Relaxed point defects in AgScO2 (R-3m)

Each is one defect in a periodic cell, named by the atoms that it adds and removes. Nearby atoms may have rearranged, and its site needn't be the most stable one. Unless it was free, the lattice is the bulk crystal's, which may come from another functional.

One O vacancy (Ag18O35Sc18), relaxed in HSE06:
71
Lattice="-3.2171 -7.4295 6.1811 -11.2597 -8.3582 0 0 -9.2869 -6.1811" pbc="T T T"
Ag -11.256 -17.645 -5.716
O -6.438 -14.865 -4.108
O -9.645 -14.822 -4.095
O -4.83 -12.076 -4.101
O -1.638 -12.099 -4.09
O -3.251 -9.299 -4.096
Sc -9.559 -18.631 -3.096
Sc -8.038 -15.786 -3.111
Sc -11.255 -15.674 -3.075
Sc -9.633 -12.963 -3.11
Sc -6.437 -13.012 -3.097
Sc -3.234 -13.034 -3.086
Sc -1.702 -10.275 -3.088
Sc -4.862 -10.216 -3.097
Sc -3.211 -7.438 -3.103
O -11.259 -19.433 -2.166
O -9.714 -16.757 -2.166
O -1.542 -8.4 -2.163
O -6.447 -16.719 -2.072
O -11.252 -13.906 -2.068
O -8.047 -13.933 -2.079
O -4.837 -13.936 -2.069
O -9.635 -11.131 -2.088
O -6.452 -11.146 -2.087
O -3.234 -11.149 -2.067
O -4.826 -8.36 -2.077
O -3.209 -5.588 -2.067
Ag -11.26 -19.477 -0.058
Ag -12.84 -16.731 -0.052
Ag -9.672 -16.732 -0.057
Ag -12.911 -22.357 0.006
Ag -8.035 -19.507 0.009
Ag -6.362 -16.723 0.005
Ag -4.779 -14.004 0.011
Ag -11.256 -13.917 0.007
Ag -8.037 -13.932 -0.006
Ag -9.675 -11.056 -0.001
Ag -6.447 -11.146 -0.007
Ag -3.227 -11.145 0.01
Ag -8.12 -8.369 -0.007
Ag -4.834 -8.356 -0.003
Ag -6.446 -5.581 0.001
Ag -3.214 -5.575 0.005
Ag -1.572 -2.696 0.01
O -11.252 -19.501 2.036
O -12.866 -16.71 2.039
O -9.649 -16.709 2.039
O -11.259 -13.922 2.072
O -8.031 -13.939 2.071
O -4.83 -13.893 2.094
O -9.623 -11.175 2.086
O -6.436 -11.144 2.076
O -3.218 -11.133 2.077
O -8.011 -8.368 2.079
O -4.827 -8.357 2.07
O -3.224 -5.569 2.075
Sc -11.264 -17.636 3.054
Sc -12.893 -14.876 3.118
Sc -9.661 -14.861 3.084
Sc -11.265 -12.082 3.075
Sc -8.03 -12.104 3.094
Sc -4.832 -12.039 3.087
Sc -6.405 -9.278 3.085
Sc -3.207 -9.247 3.117
Sc -4.804 -6.519 3.129
O -11.256 -15.797 4.089
O -12.865 -13.001 4.109
O -9.656 -13.006 4.108
O -8.033 -10.225 4.112
O -4.82 -10.206 4.111
O -3.212 -7.428 4.1
